Relaxed structures: amorphous SiO2/HfO2 with an oxide layer of 50% Bi and 50% Ce

Each slab has the added oxide between SiO2 below and HfO2 above. Learned potentials melted, quenched and relaxed it. DFT then relaxed only its middle, for up to 12 steps.

A slab (Bi4Ce4Hf24O110Si24), relaxed in r2SCAN:
166
Lattice="10.5 0 0 0 10.5 0 0 0 30" pbc="T T F"
O 0.204 5.249 5.438
O 2.096 7.242 5.571
O 9.776 2.42 5.693
O 7.091 1.838 5.838
O 10 7.893 5.793
O 7.37 8.236 5.776
O 4.869 7.239 5.907
O 8.949 10.359 5.902
Si 0.604 6.722 6.058
Si 8.625 1.405 6.324
Si 10.411 3.842 6.275
O 4.255 3.054 6.443
Si 3.409 7.758 6.416
Si 8.78 8.806 6.375
O 3.461 9.398 6.44
Si 6.324 7.329 6.629
Si 5.748 2.313 6.726
O 7.015 5.874 6.818
O 1.421 3.504 6.858
O 5.224 0.851 7.247
O 9.135 4.276 7.187
O 2.651 1.291 7.434
Si 2.862 2.906 7.364
Si 3.783 0.12 7.471
O 6.499 3.457 7.598
Si 7.624 4.631 7.642
O 0.657 6.54 7.676
O 3.221 7.095 7.894
O 8.755 1.414 7.968
O 8.639 8.682 8.023
O 6.136 8.044 8.092
Si 1.826 6.92 8.717
O 3.176 3.6 8.823
O 3.758 9.966 8.932
Si 7.291 8.768 8.982
O 7.843 4.937 9.206
O 7.026 10.352 9.23
Si 8.122 1.034 9.399
O 1.964 5.654 9.733
O 1.274 8.076 9.697
O 7.367 2.332 10.051
Si 2.412 4.144 10.143
O 9.349 0.542 10.317
Si 7.232 3.94 10.347
O 7.409 8.034 10.38
O 5.718 4.429 10.502
Si 3.672 10.326 10.527
O 1.128 3.372 10.724
O 2.733 1.119 10.759
Bi 10.039 5.224 11.174
O 3.078 8.999 11.231
Si 1.586 8.405 11.28
O 5.022 0.066 11.425
O 3.368 4.193 11.469
O 9.584 7.265 11.589
O 8.097 4.122 11.721
Si 9.746 0.012 11.809
Si 8.21 8.035 11.799
O 0.641 9.656 11.766
Si 4.873 4.657 11.882
O 1.714 7.088 12.206
O 4.935 6.197 12.344
O 8.523 9.563 12.294
Ce 1.803 1.895 12.518
O 9.989 1.29 12.754
O 5.475 3.546 12.897
O 7.256 7.323 12.853
O 0.283 5.082 13.093
Si 4.848 10.325 13.063
Ce 7.249 2.526 13.354
Si 5.717 7.233 13.354
O 5.088 8.738 13.367
O 3.39 0.347 13.583
Si 1.35 6.244 13.585
O 6.082 0.726 13.724
O 2.55 5.411 14.304
O 1.917 2.482 14.428
O 0.768 7.351 14.592
O 5.774 6.593 14.799
O 7.269 3.601 15.06
O 4.746 3.776 16.039
Ce 2.614 3.988 15.97
Ce 2.524 0.127 16.115
O 4.448 10.02 16.114
Si 6.322 3.762 16.431
Bi 6.422 0.066 16.521
Bi 0.144 7.223 16.614
Bi 5.263 6.986 16.778
O 2.018 1.96 16.988
O 1.489 5.58 17.014
O 1.513 8.859 16.971
O 6.66 5.224 17.14
O 6.759 8.518 17.077
O 6.72 2.35 17.162
O 3.059 0.1 18.637
O 5.785 0.172 18.677
O 3.072 3.805 18.71
O 8.235 0.137 18.821
O 0.57 0.217 18.93
O 8.31 3.692 18.939
O 8.286 7.11 18.924
O 0.51 7.205 18.917
O 3.033 7.187 18.881
O 0.585 3.66 18.953
O 5.771 7.085 19.009
Hf 1.81 1.95 19.116
O 5.814 3.687 19.132
Hf 7.123 1.991 19.244
Hf 1.833 5.427 19.19
Hf 7.164 8.842 19.232
Hf 1.842 8.944 19.188
Hf 7.126 5.363 19.334
Hf 4.458 0.17 20.311
Hf 9.694 0.179 20.405
Hf 4.372 3.699 20.438
Hf 9.72 3.655 20.438
O 3.313 1.901 20.491
Hf 4.374 7.171 20.47
Hf 9.675 7.151 20.466
O 3.314 8.989 20.636
O 8.586 1.9 20.669
O 3.274 5.423 20.683
O 8.59 8.917 20.678
O 5.838 1.788 20.848
O 8.575 5.405 20.772
O 5.845 8.972 20.804
O 0.604 1.922 20.867
O 0.594 5.45 20.853
O 5.81 5.454 20.933
O 0.607 8.918 20.854
O 4.688 0.168 22.549
O 9.939 0.17 22.548
O 9.939 3.668 22.546
O 4.688 7.167 22.547
O 9.938 7.174 22.547
O 4.688 3.669 22.551
O 1.967 0.173 22.743
O 7.217 0.166 22.748
O 1.967 3.672 22.744
O 7.215 3.665 22.744
O 1.966 7.174 22.74
O 7.216 7.17 22.746
Hf 0.853 1.922 23.031
Hf 6.101 1.915 23.034
Hf 0.852 5.423 23.028
Hf 6.102 5.417 23.033
Hf 0.849 8.923 23.029
Hf 6.102 8.918 23.034
Hf 3.436 0.17 24.134
Hf 8.689 0.167 24.136
Hf 3.438 3.67 24.136
Hf 8.689 3.667 24.131
Hf 3.436 7.171 24.131
Hf 8.688 7.17 24.134
O 4.733 1.918 24.508
O 9.984 1.921 24.504
O 4.734 5.422 24.507
O 9.985 5.422 24.501
O 4.727 8.918 24.502
O 9.98 8.923 24.503
O 2.291 1.922 24.56
O 7.542 1.919 24.561
O 2.292 5.423 24.555
O 7.544 5.417 24.556
O 2.285 8.922 24.559
O 7.537 8.919 24.567

A slab (Bi4Ce4Hf24O110Si24), relaxed in r2SCAN:
166
Lattice="10.5 0 0 0 10.5 0 0 0 30" pbc="T T F"
O 5.003 0.852 5.444
O 7.592 0.254 5.454
O 8.409 8.034 5.459
O 2.281 0.068 5.73
O 10.147 10.115 5.68
O 7.334 5.437 5.831
O 4.732 4.597 5.894
O 6.743 2.852 5.999
Si 8.635 9.6 5.981
Si 6.46 1.243 6.114
Si 3.574 0.929 6.242
O 3.147 2.494 6.197
O 2.041 4.934 6.167
O 9.927 5.965 6.264
Si 8.407 6.592 6.289
Si 6.264 4.363 6.449
Si 3.355 4.049 6.582
Si 0.918 10.482 6.628
Si 0.693 5.272 7.035
O 0.814 1.424 7.351
O 8.428 9.501 7.591
O 3.861 0.274 7.718
O 6.341 0.931 7.707
O 0.218 3.897 7.7
O 7.872 6.981 7.782
O 0.94 9.397 7.832
O 5.873 8.886 7.897
O 6.105 4.55 8.081
O 3.555 4.084 8.208
O 1.153 6.205 8.263
Si 7.405 8.448 8.286
Si 0.314 2.493 8.441
Si 5.293 10.36 8.359
O 9.287 2.164 8.834
Si 4.897 4.13 9.121
Si 0.69 9.256 9.442
O 1.283 2.61 9.714
Si 0.946 6.249 9.88
O 7.676 8.434 9.872
O 4.625 5.591 9.954
O 0.227 7.741 9.974
O 10.188 10.417 10.003
O 5.337 10.453 9.971
O 2.144 9.542 10.07
Si 9.255 1.244 10.185
O 5.15 2.95 10.171
O 7.786 0.73 10.433
O 0.278 4.876 10.62
O 2.295 6.32 10.755
Si 0.59 3.273 11.041
Si 6.455 0.196 11.129
Si 3.866 6.554 11.058
O 9.763 2.338 11.306
Si 7.507 8.023 11.435
O 3.852 8.206 11.419
O 6.568 6.703 11.487
Si 2.672 9.407 11.589
Si 5.408 2.863 11.796
O 6.718 9.366 12.017
O 3.075 0.45 12.077
O 6.038 1.404 12.119
O 1.591 2.911 12.243
O 6.32 4.115 12.225
O 8.795 7.709 12.314
O 4.378 5.891 12.474
Si 6.024 5.674 12.632
O 1.486 9.009 12.621
O 4.059 2.858 12.659
Si 2.757 1.908 12.831
Bi 0.145 7.252 13.366
O 6.564 6.049 14.071
O 2.472 1.592 14.386
O 9.832 1.311 14.511
O 9.816 8.727 14.54
Ce 0.746 10.372 14.758
Bi 3.583 6.798 14.921
O 5.285 8.403 14.872
Bi 5.348 10.446 14.986
O 1.673 5.649 15.211
Ce 7.637 7.646 15.245
O 2.132 8.423 15.165
O 9.589 6.174 15.386
O 7.373 10.135 15.466
Bi 8.518 1.294 16.166
Si 0.428 5.737 16.24
O 2.091 0.049 16.647
Ce 2.981 2.066 16.807
O 9.986 0.056 16.892
O 4.78 0.476 16.975
O 4.373 3.429 17.042
O 3.727 7.23 16.979
O 6.945 7.188 16.966
O 0.328 4.362 17.146
Hf 2.241 8.599 17.203
O 0.724 7.013 17.317
Ce 5.328 7.143 18.618
O 1.091 1.969 18.709
O 6.293 1.968 18.839
O 9.04 2.008 18.824
O 6.472 5.199 18.751
O 1.046 9.067 18.838
O 3.614 9.108 18.756
O 6.298 9.139 18.82
O 3.86 5.363 18.923
O 3.71 1.921 18.982
Hf 10.288 3.663 18.982
O 9.295 5.535 18.991
O 9.037 9.007 18.959
Hf 5.131 0.258 19.103
Hf 10.328 0.267 19.142
Hf 5.13 3.689 19.113
Hf 10.205 7.37 19.179
O 1.36 3.968 20.223
O 1.363 7.067 20.273
Hf 2.368 2.037 20.43
Hf 7.665 1.994 20.425
Hf 7.741 5.411 20.396
Hf 2.505 9.022 20.442
Hf 7.632 9.008 20.425
Hf 2.7 5.539 20.486
O 6.667 7.175 20.451
O 1.307 0.279 20.621
O 6.552 0.266 20.682
O 6.563 3.707 20.709
O 3.851 0.167 20.844
O 9.1 0.288 20.831
O 9.132 3.69 20.82
O 3.852 3.687 20.884
O 3.834 7.309 20.866
O 9.129 7.278 20.924
O 2.715 1.988 22.533
O 7.964 1.992 22.544
O 2.712 5.492 22.537
O 7.96 5.494 22.55
O 2.711 8.983 22.533
O 7.958 8.987 22.546
O 5.244 1.988 22.734
O 10.491 1.99 22.738
O 5.243 5.488 22.731
O 10.489 5.489 22.738
O 5.24 8.985 22.739
O 10.487 8.985 22.742
Hf 4.13 0.236 23.016
Hf 9.379 0.237 23.028
Hf 4.129 3.737 23.016
Hf 9.376 3.738 23.03
Hf 4.126 7.236 23.019
Hf 9.373 7.237 23.032
Hf 1.469 1.986 24.121
Hf 6.714 1.986 24.128
Hf 1.463 5.486 24.124
Hf 6.708 5.487 24.131
Hf 1.467 8.983 24.123
Hf 6.712 8.985 24.131
O 2.762 0.234 24.487
O 5.567 0.238 24.55
O 8.009 0.239 24.499
O 2.762 3.733 24.49
O 5.565 3.74 24.547
O 8.008 3.734 24.505
O 2.762 7.239 24.497
O 5.565 7.234 24.55
O 8.008 7.241 24.51
O 0.322 0.237 24.55
O 0.321 3.74 24.552
O 0.32 7.234 24.554

A slab (Bi4Ce4Hf24O110Si24), relaxed in r2SCAN:
166
Lattice="10.5 0 0 0 10.5 0 0 0 30" pbc="T T F"
O 1.678 7.81 5.391
O 2.26 10.498 5.624
O 1.025 2.388 5.833
O 1.518 5.007 5.889
O 9.948 6.637 5.856
O 4.038 8.484 6.043
Si 2.509 8.99 6.149
O 7.526 5.428 6.162
Si 1.042 6.544 6.172
Si 2.102 1.363 6.499
O 3.497 2.172 6.489
O 5.216 6.1 6.524
O 5.687 0.768 6.649
O 5.747 3.474 6.564
Si 0.705 3.779 6.608
O 9.637 4.157 6.582
Si 9.001 5.64 6.71
Si 6.244 4.941 7.009
Si 4.978 2.168 7.103
Si 4.938 7.596 7.051
O 6.199 8.6 7.324
O 2.074 9.091 7.701
O 1.365 6.654 7.771
Si 6.011 10.142 7.79
O 1.629 1.094 8.047
O 0.963 3.523 8.211
O 8.922 6.267 8.202
O 4.189 7.248 8.419
O 7.383 0.137 8.458
O 9.574 1.588 8.507
O 6.573 4.87 8.616
O 4.911 2.234 8.746
Si 1.471 7.997 8.697
O 4.709 10.22 8.816
Si 0.591 2.062 8.851
O 10.448 8.305 9.124
Si 8.236 1.189 9.326
Si 6.044 3.403 9.395
O 7.408 2.575 9.482
Si 9.593 6.875 9.546
Si 3.894 7.364 10.006
O 2.332 7.95 10.064
O 0.109 5.823 10.271
O 0.828 1.757 10.417
Si 4.658 10.082 10.425
O 8.554 7.372 10.641
O 3.899 5.938 10.721
O 4.795 8.481 10.713
O 8.487 0.672 10.844
O 5.491 3.859 10.836
O 3.228 0.094 10.948
O 5.863 0.424 11.069
Ce 1.204 10.268 11.14
Si 4.906 5.121 11.711
Si 7.278 0.077 11.82
Si 0.024 5.465 11.901
O 7.451 9.02 11.885
O 6.09 6.161 12.083
O 9.593 4.173 12.214
Si 8.752 7.955 12.203
O 9.811 9.29 12.516
O 10.077 6.889 12.567
O 1.392 5.046 12.705
O 4.318 4.537 13.077
O 1.433 10.349 13.157
O 7.104 0.747 13.284
Bi 0.663 3.119 13.386
Si 6.31 7.101 13.393
O 7.91 7.358 13.512
O 5.271 8.337 13.508
Bi 6.23 2.689 13.687
Si 0.014 9.89 13.905
O 4.583 1.541 14.252
O 9.841 0.736 14.409
O 6.017 6.159 14.726
Ce 5.331 9.974 14.934
O 0.22 8.733 15.009
O 2.42 3.37 15.064
O 10.156 3.652 15.177
Ce 3.649 5.181 15.173
Bi 10.466 6.463 15.232
O 2.145 6.569 15.191
O 3.286 10.12 15.638
O 7.088 2.454 15.672
O 6.408 8.485 15.995
Hf 3.139 1.8 16.087
Si 6.391 6.872 16.213
Bi 9.651 1.92 16.329
O 4.774 3.535 16.266
O 1.286 1.096 16.608
O 7.806 6.309 16.738
O 5.039 1.104 16.771
Si 5.93 2.518 16.806
O 4.986 6.46 16.946
Ce 1.766 8.969 16.889
O 0.507 7.071 17.173
O 3.044 2.307 18.206
O 6.322 2.458 18.348
O 2.702 7.738 18.433
O 0.316 9.813 18.36
O 10.19 2.228 18.516
O 10.004 4.927 18.636
O 6.198 10.203 18.648
O 3.039 10.296 18.602
O 2.955 5.207 18.747
O 6.415 4.951 18.752
Hf 8.22 6.044 18.771
Hf 1.339 1.165 18.868
Hf 4.758 0.992 18.972
Hf 4.822 6.269 19.029
Hf 1.093 6.353 19.085
O 6.752 7.418 19.13
O 9.567 7.396 19.403
Hf 9.95 3.539 20.167
Hf 6.572 3.569 20.234
Hf 3.018 3.754 20.189
Hf 2.944 8.947 20.203
Hf 6.412 9.065 20.176
Hf 10.094 9.11 20.192
O 4.71 2.519 20.338
O 4.596 7.808 20.303
O 1.378 2.549 20.355
O 8.236 2.551 20.376
O 1.275 7.804 20.507
O 8.221 5.074 20.633
O 8.266 9.866 20.612
O 1.263 10.406 20.637
O 1.213 5.039 20.672
O 4.706 5.051 20.689
O 4.658 10.319 20.688
O 2.982 3.884 22.333
O 6.485 3.884 22.334
O 9.985 3.885 22.336
O 2.984 9.134 22.322
O 6.481 9.136 22.323
O 9.985 9.139 22.321
O 2.983 1.16 22.517
O 6.484 1.161 22.52
O 9.983 1.165 22.518
O 2.984 6.408 22.528
O 6.485 6.408 22.526
O 9.984 6.411 22.516
Hf 1.233 0.045 22.804
Hf 4.732 0.044 22.802
Hf 8.234 0.047 22.803
Hf 1.233 5.293 22.817
Hf 4.734 5.294 22.818
Hf 8.235 5.293 22.818
Hf 2.984 2.626 23.912
Hf 6.484 2.626 23.915
Hf 9.984 2.627 23.916
Hf 2.984 7.882 23.909
Hf 6.485 7.883 23.909
Hf 9.985 7.881 23.903
O 1.234 1.477 24.335
O 4.732 1.477 24.333
O 8.233 1.477 24.337
O 1.235 3.919 24.289
O 4.732 3.919 24.287
O 8.233 3.919 24.291
O 1.229 6.732 24.338
O 4.734 6.732 24.341
O 8.238 6.733 24.338
O 1.232 9.172 24.275
O 4.732 9.173 24.276
O 8.23 9.172 24.272

A slab (Bi4Ce4Hf24O110Si24), relaxed in r2SCAN:
166
Lattice="10.5 0 0 0 10.5 0 0 0 30" pbc="T T F"
O 5.72 2.302 5.426
O 0.426 2.668 5.361
O 3.056 2.138 5.483
O 8.345 2.953 5.514
O 6.562 4.777 5.992
Si 6.883 3.196 6.121
Si 9.728 3.36 6.222
Si 4.426 1.811 6.274
Si 1.737 2.535 6.317
O 10.031 4.957 6.347
O 4.343 6.039 6.316
O 3.531 8.483 6.394
O 1.696 6.511 6.495
O 4.562 0.267 6.651
Si 3.181 6.99 6.896
Si 5.746 5.693 7.041
O 1.871 3.975 7.085
Si 0.891 5.282 7.187
O 1.403 1.349 7.393
O 6.633 6.939 7.529
Si 4.098 9.515 7.517
O 4.299 2.592 7.697
O 6.863 2.815 7.716
O 9.836 2.84 7.776
O 9.449 0.381 8.251
Si 0.095 1.511 8.349
O 5.412 4.876 8.402
O 5.341 8.984 8.406
Si 5.512 3.273 8.516
O 3.284 7.019 8.531
O 7.892 8.933 8.578
O 0.522 5.616 8.725
Si 6.588 8.017 8.733
O 2.936 9.624 8.669
Si 8.42 10.238 9.302
Si 2.726 8.243 9.508
O 1.168 7.942 9.798
O 7.288 0.824 9.867
O 0.577 1.687 9.88
O 5.328 2.901 10.062
Si 0.623 6.427 10.115
O 6.577 7.451 10.245
O 9.722 6.45 10.85
O 3.501 8.362 10.909
O 8.98 10.051 10.873
O 5.249 5.378 10.98
O 1.796 5.768 11.06
Si 8.041 0.857 11.336
Si 4.96 3.844 11.315
Si 0.145 2.088 11.379
O 9.004 2.171 11.459
Si 6.154 6.566 11.544
O 0.725 3.525 11.788
O 3.381 3.732 11.765
Si 1.959 4.535 12.079
O 5.185 9.955 12.211
Si 4.246 8.646 12.298
O 7.419 6.05 12.428
O 0.581 0.973 12.466
O 5.812 3.352 12.573
O 5.28 7.443 12.576
O 7.244 0.794 12.724
Bi 9.197 7.304 12.737
Si 5.876 0.249 13.454
Bi 7.796 3.803 13.581
O 2.098 4.976 13.632
O 3.271 8.781 13.563
O 9.842 5.593 13.736
Si 1.032 1.2 14.019
O 4.669 1.231 13.975
O 2.19 2.273 14.093
Ce 4.032 3.443 14.28
O 4.977 5.248 14.312
O 1.057 7.662 14.445
Si 2.127 8.821 14.708
O 1.422 10.271 14.656
O 10.233 1.737 14.894
O 8.3 7.949 14.901
O 6.176 9.974 14.857
O 6.673 2.565 14.961
Hf 0.754 5.76 15.077
O 7.814 4.835 15.479
Bi 6.188 6.339 15.611
Bi 4.646 0.507 16.054
O 0.589 3.976 16.097
O 2.795 8.672 16.188
Si 10.459 2.483 16.334
O 3.748 2.733 16.392
O 2.399 5.642 16.736
O 10.208 6.647 16.712
Ce 8.72 8.473 16.728
Hf 7.028 3.165 16.776
O 5.735 4.708 16.933
O 9.041 2.708 17.088
O 1.225 1.85 17.164
O 6.071 1.402 17.43
O 9.953 10.105 17.52
Hf 2.487 3.717 17.595
O 4.762 7.073 17.65
Hf 2.847 7.306 17.717
O 7.632 6.629 17.917
Ce 9.451 5.34 18.276
O 7.528 9.577 18.517
O 1.337 8.763 18.588
Ce 1.994 0.247 18.65
O 0.8 4.116 18.78
O 7.406 4.133 18.803
Hf 5.862 5.74 18.824
O 4.212 9.837 18.825
O 4.018 4.541 18.855
Hf 6.05 0.261 19.267
O 2.747 2.27 19.325
Hf 9.21 10.469 19.308
O 10.219 6.612 19.742
O 0.313 1.228 19.82
O 7.894 1.328 19.839
O 2.728 7.148 19.8
O 5.558 1.999 20.217
O 5.532 7.028 20.244
Hf 0.712 3.087 20.472
Hf 7.422 3.11 20.538
Hf 4.102 3.369 20.475
Hf 0.881 8.001 20.503
Hf 4.251 8.443 20.526
O 9.368 3.882 20.819
O 9.78 9.312 20.767
O 5.866 4.424 20.939
O 2.376 9.536 20.958
O 5.771 9.749 20.975
O 2.324 4.162 21.089
O 0.647 3.059 22.634
O 4.149 3.059 22.631
O 7.657 3.056 22.634
O 0.647 8.31 22.623
O 4.148 8.311 22.624
O 7.652 8.306 22.626
O 0.647 0.337 22.818
O 4.151 0.337 22.82
O 7.65 0.334 22.815
O 0.645 5.584 22.826
O 4.147 5.583 22.827
O 7.65 5.583 22.827
Hf 2.395 4.469 23.117
Hf 5.898 4.471 23.118
Hf 9.397 4.466 23.121
Hf 2.397 9.722 23.104
Hf 5.899 9.72 23.108
Hf 9.398 9.716 23.104
Hf 0.647 1.802 24.214
Hf 4.15 1.805 24.213
Hf 7.651 1.799 24.213
Hf 0.646 7.058 24.21
Hf 4.145 7.059 24.21
Hf 7.648 7.056 24.213
O 2.398 0.655 24.633
O 5.902 0.655 24.636
O 9.396 0.65 24.634
O 2.399 3.096 24.588
O 5.897 3.097 24.588
O 9.399 3.094 24.596
O 2.395 5.909 24.641
O 5.897 5.911 24.64
O 9.395 5.907 24.643
O 2.394 8.35 24.576
O 9.398 8.348 24.582
O 5.894 8.351 24.582

A slab (Bi4Ce4Hf24O110Si24), relaxed in r2SCAN:
166
Lattice="10.5 0 0 0 10.5 0 0 0 30" pbc="T T F"
O 8.34 2.939 5.328
O 9.342 5.638 5.568
O 2.795 9.296 5.758
O 4.373 0.968 5.916
O 0.444 3.66 5.926
O 0.24 7.899 5.892
Si 9.357 4.074 6.014
O 2.63 5.498 6.033
O 7.881 7.636 6.289
O 5.598 9.187 6.338
Si 9.432 7.019 6.435
O 2.979 3.093 6.533
O 5.832 3.13 6.457
Si 4.148 9.952 6.464
O 5.072 6.774 6.626
Si 1.552 8.604 6.631
Si 7.42 2.819 6.736
Si 1.805 4.212 6.658
Si 4.413 2.364 6.765
Si 6.339 7.835 6.903
Si 3.541 6.37 7.081
O 8.438 3.956 7.412
O 2.469 7.542 7.496
O 0.802 9.751 7.495
O 7.462 1.465 7.67
O 9.897 6.681 7.975
O 1.189 4.68 8.115
O 3.784 10.035 8.056
O 4.423 2.023 8.353
O 3.766 5.393 8.356
O 6.7 7.83 8.48
Si 0.62 0.262 8.734
O 9.77 1.144 8.72
O 1.883 1.278 8.734
Si 3.447 0.871 8.918
Si 0.252 5.694 8.976
Si 8.202 1.289 9.124
O 1.062 6.906 9.762
O 4.334 7.358 9.823
Si 5.799 8.091 9.78
Si 4.194 5.736 9.904
O 5.435 9.621 9.939
O 7.957 2.61 10.04
O 0.734 9.719 9.972
O 7.862 0.033 10.139
O 9.989 4.857 10.106
O 3.637 0.739 10.523
O 5.609 5.306 10.638
Si 0.572 8.228 10.594
O 3.053 5.295 10.98
O 6.646 7.616 11.043
O 9.536 8.053 11.068
Si 4.699 10.255 11.223
Si 7.965 2.757 11.661
Si 10.345 4.566 11.665
Si 7.554 0.034 11.775
O 1.208 3.637 11.758
Si 6.233 6.285 11.866
O 5.955 0.464 11.981
O 1.424 8.232 11.977
O 6.489 3.177 12.133
O 9.094 3.73 12.231
Si 2.662 4.213 12.18
O 8.346 1.334 12.337
O 3.863 3.143 12.335
O 4.109 9.291 12.357
O 0.028 5.855 12.603
O 7.495 6.007 12.823
O 7.766 9.35 12.825
O 5.046 6.574 12.948
Ce 2.897 7.191 13.084
Si 5.258 3.074 13.161
Ce 9.41 7.804 13.154
O 2.551 5.062 13.541
O 5.231 1.75 14.132
O 0.021 9.492 14.152
O 5.567 4.172 14.322
Ce 5.136 9.814 14.413
O 3.367 8.457 14.738
O 1.112 7.139 14.916
Ce 6.572 6.148 15.021
Bi 0.223 5.221 15.108
O 8.862 6.348 15.103
O 6.287 8.298 15.125
Hf 1.388 9.094 15.426
O 2.829 0.163 15.803
O 6.357 0.412 16.034
Bi 6.145 2.555 15.953
Bi 8.55 10.417 16.219
O 8.977 1.92 16.713
O 1.448 2.301 16.774
O 5.751 5.465 16.812
Si 2.759 1.38 16.862
O 4.201 2.246 16.86
O 0.188 9.548 16.917
O 0.404 4.912 17.234
Hf 10.357 2.603 18.01
O 8.286 10.169 18.308
O 2.962 0.889 18.463
O 6.228 7.549 18.515
O 3.672 7.371 18.605
O 8.922 7.491 18.621
O 0.951 7.596 18.597
O 9.086 4.1 18.721
O 3.574 4.251 18.657
Hf 5.075 5.821 18.727
Hf 10.193 5.948 18.833
Bi 4.952 9.28 18.773
Hf 4.605 2.451 18.928
Hf 10.184 9.208 18.876
O 0.118 0.778 18.996
O 6.123 3.729 18.953
O 5.959 1.071 19.252
O 1.091 2.813 19.776
Hf 7.633 0.407 20.125
Hf 2.354 7.613 20.104
Hf 7.512 7.555 20.113
Hf 1.836 0.794 20.178
Hf 7.71 4.142 20.163
O 1.121 5.763 20.24
Hf 2.394 4.26 20.264
O 6.422 5.814 20.281
O 1.145 9.398 20.315
O 6.386 9.274 20.403
O 3.613 9.332 20.541
O 3.542 2.337 20.646
O 8.45 2.258 20.6
O 8.921 5.839 20.625
O 8.93 9.289 20.639
O 3.674 5.895 20.69
O 2.427 0.587 22.296
O 7.678 0.586 22.286
O 2.427 4.085 22.295
O 7.679 4.085 22.285
O 2.429 7.584 22.297
O 7.68 7.584 22.285
O 4.953 0.581 22.491
O 10.205 0.58 22.487
O 4.953 4.08 22.491
O 10.206 4.082 22.486
O 4.953 7.58 22.489
O 10.207 7.582 22.484
Hf 3.84 2.331 22.783
Hf 9.092 2.331 22.771
Hf 3.84 5.83 22.782
Hf 9.092 5.831 22.77
Hf 3.841 9.33 22.781
Hf 9.093 9.33 22.77
Hf 1.175 0.58 23.878
Hf 6.429 0.579 23.873
Hf 1.175 4.08 23.878
Hf 6.429 4.08 23.872
Hf 1.175 7.58 23.878
Hf 6.429 7.579 23.872
O 7.722 2.333 24.243
O 7.722 5.832 24.241
O 7.721 9.332 24.24
O 0.029 2.331 24.298
O 2.47 2.334 24.255
O 5.282 2.33 24.304
O 0.028 5.832 24.3
O 2.469 5.831 24.254
O 5.282 5.83 24.303
O 0.028 9.329 24.3
O 2.47 9.333 24.252
O 5.282 9.329 24.303
